Relaxed structures from a DFT study of gaseous As(OMe)2; name: dimethoxoarsenic

They can include metastable forms and fragments. An ion may have rearranged or come apart. Learned potentials proposed many of the starting structures.

The neutral form of As(OMe)2 (1 As, 2 C, 6 H and 2 O atoms, doublet), relaxed in ωB97X-D3(BJ):
11
pbc="F F F"
As 0.805 -0.223 -1.699
C -1.603 -0.68 -0.416
O -0.871 0.188 -1.276
H -1.812 -1.634 -0.911
H -1.06 -0.877 0.513
H -2.548 -0.186 -0.181
C 1.408 0.734 0.827
O 1.513 -0.364 -0.075
H 1.793 0.401 1.792
H 2.004 1.584 0.478
H 0.37 1.058 0.946

The cation of As(OMe)2 (1 As, 2 C, 6 H and 2 O atoms, charge +1, singlet), relaxed in ωB97X-D3(BJ):
11
pbc="F F F"
As 0.196 0.512 1.435
C 2.125 -0.122 -0.558
O 1.723 0.33 0.774
H 2.381 0.767 -1.131
H 1.317 -0.676 -1.031
H 3.001 -0.746 -0.403
C -2.236 -0.013 0.195
O -0.776 0.026 0.134
H -2.6 0.649 -0.587
H -2.532 -1.041 0
H -2.6 0.312 1.173

The anion of As(OMe)2 (1 As, 2 C, 6 H and 2 O atoms, charge -1, singlet), relaxed in ωB97X-D3(BJ):
11
pbc="F F F"
As 0.649 -0.253 -1.627
C -1.804 -0.651 -0.404
O -1.018 0.325 -1.029
H -1.972 -1.521 -1.058
H -1.337 -1.023 0.52
H -2.779 -0.21 -0.143
C 1.659 0.708 0.767
O 1.401 -0.474 0.062
H 2.154 0.455 1.718
H 2.312 1.389 0.199
H 0.734 1.257 0.996
